Relaxed structures from a DFT study of the Ga vacancy at the Ga core of the 30° Shockley partial in GaAs (F-43m)

They can include metastable forms and reference structures, such as a clean host or a free molecule. Learned potentials proposed many of the starting structures, and made any amorphous part.

The defect in the perfect supercell (As288Ga287, charge +1), relaxed in r2SCAN:
575
Lattice="20.8284 -19.6372 0 20.8284 19.6372 0 0 0 16.0337" pbc="T T T"
As 20.829 -17.177 0.002
Ga 23.145 -16.358 -0.001
As 16.198 -13.911 0.002
Ga 18.512 -13.09 0
As 11.57 -10.641 0
As 18.511 -10.635 -0.001
Ga 13.884 -9.819 0
Ga 20.825 -9.815 -0.001
As 13.885 -7.364 -0.001
As 20.828 -7.36 0
As 27.775 -7.359 0.006
Ga 9.26 -6.545 -0.001
Ga 16.199 -6.542 -0.001
Ga 23.142 -6.542 0.002
As 9.259 -4.089 -0.001
As 23.139 -4.088 0.003
As 30.057 -4.07 0.035
As 37.037 -4.067 0.036
Ga 4.636 -3.269 0
Ga 25.451 -3.269 0.009
As 4.631 -0.814 0
As 25.453 -0.817 0.005
As 32.397 -0.817 0.023
As 39.345 -0.809 0.01
Ga 0.006 0.009 0.004
Ga 27.766 0 0.012
Ga 34.711 0 0.018
As 27.769 2.452 0.005
As 34.712 2.451 0.007
Ga 30.086 3.261 0.006
Ga 37.026 3.273 0.005
As 30.086 5.717 0.002
Ga 32.399 6.541 0.002
Ga 27.773 9.814 0
As 13.824 12.326 0.042
As 20.827 12.274 0.001
As 27.773 12.27 -0.001
Ga 16.171 13.136 0.003
As 23.147 15.55 0.003
Ga 18.531 16.382 0.015
Ga 30.074 -6.51 0.069
Ga 32.358 -3.261 0.099
As 15.023 9.035 1.929
Ga 19.672 -16.359 2.007
As 19.67 -13.906 2.004
As 26.611 -13.906 2
Ga 15.041 -13.091 2.007
Ga 21.985 -13.087 2.002
As 15.041 -10.637 2.005
As 21.984 -10.633 2.002
As 28.922 -10.634 2.001
Ga 10.414 -9.822 2.005
Ga 17.354 -9.816 2.003
Ga 24.299 -9.815 2.003
As 10.415 -7.366 2.004
As 17.357 -7.361 2.003
As 24.3 -7.361 2.007
As 31.222 -7.365 2.047
Ga 12.729 -6.544 2.003
Ga 19.671 -6.54 2.005
Ga 26.612 -6.541 2.017
As 5.788 -4.091 2.004
As 12.728 -4.088 2.001
As 19.668 -4.084 2.003
As 26.603 -4.088 2.02
Ga 8.102 -3.271 2.003
Ga 15.041 -3.266 1.999
Ga 21.983 -3.268 2.007
Ga 28.907 -3.26 2.045
Ga 35.868 -3.254 2.041
As 1.158 -0.814 2.007
As 8.1 -0.815 2.001
As 15.039 -0.808 1.995
As 21.982 -0.814 2.003
As 28.921 -0.812 2.023
As 35.871 -0.808 2.022
Ga 3.474 0.004 2.004
Ga 10.414 0.005 1.999
Ga 17.348 0.021 1.986
Ga 24.297 0.001 2.011
Ga 31.236 -0.001 2.034
Ga 38.187 0.009 2.016
As 3.471 2.458 2.003
As 10.412 2.461 1.996
As 17.342 2.484 1.967
As 24.298 2.456 2.004
As 31.242 2.45 2.018
As 38.185 2.459 2.01
Ga 5.785 3.276 2.001
Ga 12.724 3.282 1.992
Ga 19.663 3.281 1.988
Ga 26.613 3.27 2.01
Ga 33.555 3.27 2.014
As 12.723 5.738 1.986
As 19.66 5.737 1.978
As 26.613 5.724 2.004
As 33.556 5.724 2.008
Ga 8.096 6.547 1.999
Ga 21.977 6.548 1.99
Ga 28.931 6.534 2.009
Ga 15.031 6.57 1.957
As 21.975 9.004 1.983
As 28.93 8.991 2.005
Ga 10.406 9.815 2.001
Ga 17.345 9.82 1.974
Ga 24.294 9.818 1.994
As 17.334 12.277 1.988
As 24.298 12.273 2
Ga 19.658 13.1 1.995
Ga 26.616 13.091 2.002
As 19.675 15.551 2.013
Ga 21.992 16.37 2.008
Ga 33.506 -6.505 2.076
As 33.551 -4.067 2.071
As 20.827 -17.18 4.01
Ga 23.142 -16.361 4.008
As 16.198 -13.909 4.011
As 23.139 -13.907 4.007
Ga 18.512 -13.088 4.009
Ga 25.453 -13.09 4.005
As 11.57 -10.641 4.01
As 18.511 -10.634 4.008
As 25.452 -10.635 4.007
Ga 13.884 -9.819 4.009
Ga 20.825 -9.814 4.006
Ga 27.766 -9.82 4.009
As 13.885 -7.363 4.008
As 20.83 -7.359 4.01
As 27.761 -7.365 4.024
Ga 9.257 -6.547 4.007
Ga 16.199 -6.541 4.007
Ga 23.145 -6.542 4.015
Ga 30.067 -6.543 4.05
As 9.257 -4.092 4.007
As 16.197 -4.085 4.005
As 23.139 -4.087 4.015
As 30.079 -4.09 4.038
As 37.031 -4.089 4.026
Ga 4.632 -3.271 4.008
Ga 11.571 -3.271 4.005
Ga 18.508 -3.26 4.003
Ga 25.452 -3.271 4.027
As 4.628 -0.817 4.008
As 11.569 -0.815 4.003
As 18.505 -0.801 3.995
As 25.455 -0.817 4.019
As 32.398 -0.817 4.041
As 39.343 -0.814 4.016
Ga 0.002 0.005 4.012
Ga 6.943 0.002 4.006
Ga 13.882 0.006 4
Ga 20.822 0.007 4.004
Ga 27.768 0.001 4.031
Ga 34.711 0.005 4.029
As 6.94 2.456 4.005
As 13.881 2.461 3.995
As 20.82 2.462 3.996
As 27.769 2.453 4.02
As 34.713 2.455 4.019
Ga 9.254 3.274 4.002
Ga 16.194 3.282 3.98
Ga 23.136 3.275 4.004
Ga 30.089 3.255 4.031
Ga 37.027 3.276 4.015
As 9.252 5.729 4.001
As 16.192 5.737 3.961
As 23.136 5.731 3.997
As 30.087 5.713 4.018
Ga 11.566 6.544 3.994
Ga 18.507 6.548 3.984
Ga 25.453 6.544 4.005
Ga 32.399 6.54 4.014
As 11.563 8.999 3.998
As 18.51 9.004 3.976
As 25.452 8.999 4
Ga 13.873 9.818 3.954
Ga 20.825 9.82 3.989
Ga 27.77 9.813 4.006
As 13.884 12.27 4.024
As 20.821 12.275 3.995
As 27.771 12.269 4.006
Ga 16.193 13.096 4.004
Ga 23.139 13.094 4.001
As 23.144 15.548 4.01
Ga 18.516 16.372 4.016
Ga 32.386 -3.263 4.076
As 15.048 8.979 5.931
Ga 19.669 -16.363 6.014
As 19.668 -13.909 6.013
As 26.608 -13.91 6.008
Ga 15.04 -13.094 6.017
Ga 21.981 -13.089 6.011
As 15.041 -10.639 6.014
As 21.979 -10.635 6.011
As 28.923 -10.639 6.008
Ga 17.355 -9.816 6.013
Ga 24.291 -9.817 6.01
As 10.413 -7.366 6.012
As 17.357 -7.361 6.012
As 24.302 -7.362 6.022
As 31.241 -7.375 6.034
Ga 33.548 -6.557 6.043
Ga 12.728 -6.545 6.012
Ga 19.67 -6.539 6.013
Ga 26.618 -6.546 6.037
As 5.786 -4.092 6.012
As 12.727 -4.089 6.01
As 19.665 -4.082 6.01
As 26.616 -4.093 6.032
Ga 8.101 -3.273 6.011
Ga 15.04 -3.267 6.009
Ga 21.979 -3.268 6.017
Ga 28.932 -3.278 6.048
Ga 35.869 -3.273 6.028
As 1.157 -0.817 6.015
As 8.098 -0.818 6.01
As 15.038 -0.811 6.006
As 21.979 -0.813 6.011
As 28.929 -0.826 6.036
As 35.87 -0.822 6.028
Ga 3.473 0.002 6.013
Ga 10.412 0.001 6.008
Ga 17.35 0.013 6.003
Ga 24.293 0.003 6.019
Ga 38.182 0.002 6.019
As 31.248 2.424 6.04
As 3.469 2.455 6.012
As 10.41 2.455 6.005
As 17.347 2.47 5.994
As 24.294 2.457 6.011
As 38.183 2.454 6.018
Ga 5.783 3.273 6.009
Ga 12.723 3.274 6
Ga 19.664 3.277 6
Ga 26.609 3.273 6.02
Ga 33.554 3.265 6.027
As 12.722 5.728 5.996
As 19.665 5.732 5.991
As 26.61 5.727 6.012
As 33.555 5.72 6.019
Ga 8.093 6.544 6.006
Ga 15.039 6.532 5.971
Ga 21.98 6.547 6.001
Ga 28.928 6.538 6.018
As 21.982 9.002 5.996
As 28.927 8.994 6.013
Ga 10.411 9.807 6.014
Ga 17.353 9.812 5.98
Ga 24.298 9.818 6.005
Ga 31.241 9.816 6.013
As 17.361 12.267 5.995
As 24.297 12.273 6.005
Ga 19.671 13.095 6
Ga 26.614 13.09 6.01
As 19.673 15.547 6.016
Ga 21.988 16.368 6.014
As 33.562 -4.109 6.06
Ga 31.253 -0.04 6.066
Ga 13.913 9.79 7.928
As 20.825 -17.183 8.018
Ga 23.14 -16.364 8.016
As 16.196 -13.917 8.02
As 23.137 -13.91 8.015
Ga 18.51 -13.093 8.018
Ga 25.451 -13.093 8.012
As 11.569 -10.641 8.018
As 18.51 -10.637 8.017
As 25.444 -10.638 8.011
Ga 13.883 -9.82 8.018
Ga 20.824 -9.816 8.017
Ga 27.754 -9.822 8.006
As 13.884 -7.364 8.016
As 20.828 -7.36 8.019
As 27.792 -7.37 8.037
Ga 9.257 -6.546 8.016
Ga 16.198 -6.542 8.016
Ga 23.144 -6.543 8.025
As 9.257 -4.09 8.016
As 16.196 -4.086 8.014
As 23.139 -4.088 8.021
As 37.029 -4.098 8.025
Ga 4.632 -3.271 8.017
Ga 11.571 -3.269 8.015
Ga 18.508 -3.264 8.015
Ga 25.452 -3.272 8.029
As 4.628 -0.817 8.017
As 11.569 -0.814 8.013
As 18.506 -0.807 8.011
As 25.452 -0.818 8.024
As 39.342 -0.821 8.021
Ga 0 0.002 8.018
Ga 6.943 0.001 8.014
Ga 13.882 0.007 8.011
Ga 20.822 0.006 8.014
Ga 27.767 -0.003 8.033
Ga 34.706 -0.019 8.036
As 34.711 2.437 8.028
As 6.94 2.455 8.013
As 13.881 2.464 8.007
As 20.821 2.461 8.007
As 27.768 2.451 8.025
Ga 9.254 3.274 8.008
Ga 16.193 3.287 8.002
Ga 23.136 3.276 8.014
Ga 30.086 3.258 8.033
Ga 37.023 3.265 8.023
As 9.253 5.727 8.007
As 16.19 5.745 7.993
As 23.137 5.731 8.008
As 30.085 5.715 8.024
Ga 18.509 6.545 7.996
Ga 25.453 6.546 8.015
Ga 32.397 6.54 8.022
Ga 11.563 6.555 7.997
As 11.573 9.004 8.012
As 18.515 9 7.986
As 25.454 9.001 8.012
Ga 20.829 9.814 8.002
Ga 27.771 9.816 8.016
As 13.892 12.23 8.025
As 20.834 12.27 7.999
As 27.77 12.271 8.015
Ga 16.173 13.091 7.974
Ga 23.15 13.095 8.013
As 23.144 15.548 8.017
Ga 18.513 16.366 8.016
Ga 30.118 -6.56 8.055
As 30.097 -4.112 8.052
Ga 32.444 -3.398 8.129
As 32.42 -0.908 8.071
Ga 19.665 -16.37 10.022
As 19.666 -13.914 10.022
As 26.604 -13.915 10.016
Ga 15.039 -13.096 10.024
Ga 21.981 -13.092 10.02
As 28.892 -10.655 10.006
As 15.04 -10.64 10.022
As 21.981 -10.636 10.021
Ga 10.413 -9.821 10.022
Ga 17.353 -9.818 10.021
Ga 24.296 -9.818 10.02
Ga 31.187 -9.838 10.012
As 10.413 -7.365 10.02
As 17.355 -7.363 10.021
As 24.309 -7.363 10.029
Ga 12.728 -6.544 10.02
Ga 19.668 -6.541 10.021
Ga 26.629 -6.547 10.034
As 5.788 -4.09 10.021
As 12.727 -4.088 10.019
As 19.666 -4.085 10.02
As 26.612 -4.094 10.033
Ga 8.103 -3.27 10.02
Ga 15.04 -3.267 10.018
Ga 21.98 -3.269 10.023
Ga 28.925 -3.279 10.039
Ga 35.821 -3.316 10.013
As 35.86 -0.856 10.034
As 1.156 -0.817 10.023
As 8.101 -0.814 10.019
As 15.039 -0.81 10.015
As 21.979 -0.814 10.019
As 28.928 -0.827 10.036
Ga 3.474 0.001 10.021
Ga 10.414 0.007 10.017
Ga 17.35 0.014 10.015
Ga 24.293 0.003 10.025
Ga 31.251 -0.035 10.043
Ga 38.174 -0.017 10.022
As 31.246 2.426 10.035
As 38.178 2.44 10.026
As 3.467 2.454 10.02
As 10.412 2.463 10.015
As 17.348 2.472 10.01
As 24.295 2.457 10.019
Ga 5.782 3.271 10.017
Ga 12.724 3.284 10.01
Ga 19.665 3.278 10.011
Ga 26.609 3.272 10.025
Ga 33.553 3.262 10.029
As 12.722 5.742 10.002
As 19.666 5.734 10.004
As 26.611 5.727 10.02
As 33.554 5.717 10.026
Ga 8.088 6.535 10.01
Ga 21.982 6.546 10.012
Ga 28.927 6.54 10.024
Ga 15.027 6.568 9.999
As 15.023 9.028 9.966
As 21.983 9.002 10.009
As 28.927 8.996 10.021
Ga 17.346 9.777 9.993
Ga 24.3 9.819 10.016
As 17.373 12.244 9.955
As 24.3 12.274 10.018
Ga 19.705 13.1 10.008
Ga 26.617 13.092 10.02
As 19.672 15.549 10.021
Ga 21.994 16.369 10.023
As 31.302 -7.399 10.054
As 33.616 -4.378 10.132
Ga 33.765 -7.013 10.293
Ga 13.763 10.285 11.707
As 20.825 -17.182 12.027
Ga 23.142 -16.362 12.025
As 16.196 -13.917 12.027
As 23.14 -13.908 12.024
Ga 18.51 -13.094 12.026
Ga 25.455 -13.09 12.022
As 11.57 -10.641 12.026
As 18.51 -10.638 12.025
As 25.453 -10.634 12.025
Ga 13.883 -9.82 12.025
Ga 20.824 -9.817 12.024
Ga 27.766 -9.82 12.019
As 13.884 -7.364 12.024
As 20.828 -7.362 12.025
As 27.798 -7.367 12.044
Ga 9.259 -6.545 12.025
Ga 16.198 -6.543 12.024
Ga 23.143 -6.544 12.027
Ga 30.119 -6.545 12.017
As 9.258 -4.089 12.024
As 16.197 -4.087 12.023
As 23.138 -4.089 12.028
As 30.088 -4.098 12.043
As 37.011 -4.06 12.038
Ga 4.637 -3.267 12.026
Ga 11.572 -3.268 12.023
Ga 18.509 -3.265 12.023
Ga 25.451 -3.271 12.032
Ga 32.422 -3.35 12.015
As 32.412 -0.879 12.047
As 4.633 -0.812 12.025
As 11.571 -0.811 12.021
As 18.508 -0.808 12.019
As 25.452 -0.817 12.029
As 39.338 -0.813 12.032
Ga 0.005 0.003 12.028
Ga 6.949 0.01 12.024
Ga 13.883 0.01 12.019
Ga 20.823 0.005 12.022
Ga 27.766 -0.002 12.033
Ga 34.707 -0.017 12.031
As 34.711 2.438 12.033
As 6.949 2.467 12.021
As 13.881 2.468 12.014
As 20.823 2.46 12.017
As 27.768 2.452 12.03
Ga 9.264 3.295 12.019
Ga 16.189 3.298 12.014
Ga 23.138 3.275 12.022
Ga 30.085 3.26 12.032
Ga 37.023 3.265 12.029
As 23.139 5.729 12.018
As 30.085 5.716 12.028
As 9.269 5.757 12.013
As 16.187 5.762 12
Ga 25.455 6.545 12.023
Ga 32.398 6.54 12.028
Ga 11.587 6.591 12.003
Ga 18.51 6.55 12.007
As 18.51 9.006 12.005
As 25.456 9 12.021
As 11.596 9.065 11.985
Ga 20.828 9.816 12.014
Ga 27.772 9.816 12.024
As 20.831 12.274 12.021
As 27.772 12.272 12.024
Ga 23.152 13.097 12.024
Ga 16.571 13.21 11.998
As 23.148 15.551 12.027
Ga 18.544 16.378 12.035
As 14.929 9.206 13.81
As 33.644 -6.576 13.928
Ga 14.996 6.686 13.94
Ga 19.666 -16.367 14.032
As 19.666 -13.912 14.03
As 26.623 -13.894 14.024
Ga 15.04 -13.095 14.031
Ga 21.982 -13.091 14.028
As 15.04 -10.64 14.029
As 21.981 -10.635 14.029
As 28.944 -10.606 14.022
Ga 10.414 -9.821 14.03
Ga 17.354 -9.818 14.029
Ga 24.295 -9.817 14.028
As 10.415 -7.365 14.029
As 17.356 -7.362 14.028
As 24.303 -7.362 14.032
Ga 12.729 -6.544 14.028
Ga 19.669 -6.542 14.029
Ga 26.616 -6.542 14.035
As 5.79 -4.089 14.03
As 12.728 -4.088 14.027
As 19.667 -4.086 14.027
As 26.61 -4.09 14.038
Ga 8.105 -3.267 14.028
Ga 15.041 -3.267 14.026
Ga 21.981 -3.269 14.031
Ga 28.92 -3.27 14.04
As 1.162 -0.81 14.033
As 8.103 -0.811 14.027
As 15.04 -0.81 14.023
As 21.981 -0.815 14.027
As 28.923 -0.821 14.04
As 35.855 -0.837 14.042
Ga 3.479 0.009 14.029
Ga 10.417 0.013 14.024
Ga 17.351 0.014 14.022
Ga 24.295 0.002 14.032
Ga 31.241 -0.023 14.038
Ga 38.177 -0.01 14.041
As 31.244 2.434 14.035
As 38.178 2.445 14.034
As 3.476 2.464 14.028
As 10.417 2.472 14.021
As 17.35 2.474 14.013
As 24.297 2.456 14.028
Ga 5.792 3.285 14.025
Ga 12.73 3.298 14.014
Ga 19.667 3.28 14.019
Ga 26.611 3.271 14.033
Ga 33.554 3.265 14.034
As 19.665 5.735 14.013
As 26.613 5.726 14.028
As 33.555 5.72 14.032
As 12.723 5.763 14.007
Ga 21.982 6.545 14.02
Ga 28.929 6.539 14.031
Ga 8.111 6.566 14.019
As 21.984 9.002 14.017
As 28.929 8.995 14.029
Ga 10.446 9.826 14.006
Ga 17.3 9.801 13.986
Ga 24.301 9.819 14.025
As 24.302 12.274 14.028
Ga 19.7 13.11 14.03
Ga 26.619 13.093 14.029
As 19.68 15.558 14.041
Ga 22.002 16.375 14.033
As 31.265 -7.319 14.091
As 33.517 -4.103 14.122
Ga 35.865 -3.293 14.081
As 17.354 12.264 14.058
Ga 13.874 9.839 15.932
As 23.144 -13.904 16.031
Ga 25.459 -13.086 16.029
As 25.459 -10.631 16.03
Ga 27.773 -9.814 16.031
As 16.198 -4.086 16.03
Ga 11.573 -3.267 16.03
Ga 18.511 -3.265 16.031
As 11.571 -0.809 16.028
As 18.51 -0.809 16.024
Ga 6.946 0.006 16.031
Ga 13.884 0.014 16.024
Ga 20.825 0.005 16.03
As 6.943 2.461 16.03
As 13.88 2.474 16.018
As 20.825 2.46 16.024
Ga 9.257 3.281 16.026
Ga 16.18 3.326 15.994
Ga 23.14 3.274 16.031
As 9.254 5.738 16.026
As 23.14 5.729 16.025
As 16.163 5.803 15.956
Ga 25.456 6.544 16.032
Ga 11.565 6.556 16.018
Ga 18.496 6.558 16.008
As 11.567 9.014 16.023
As 18.487 9.014 15.994
As 25.457 8.999 16.029
Ga 20.812 9.818 16.01
Ga 23.148 13.097 16.03
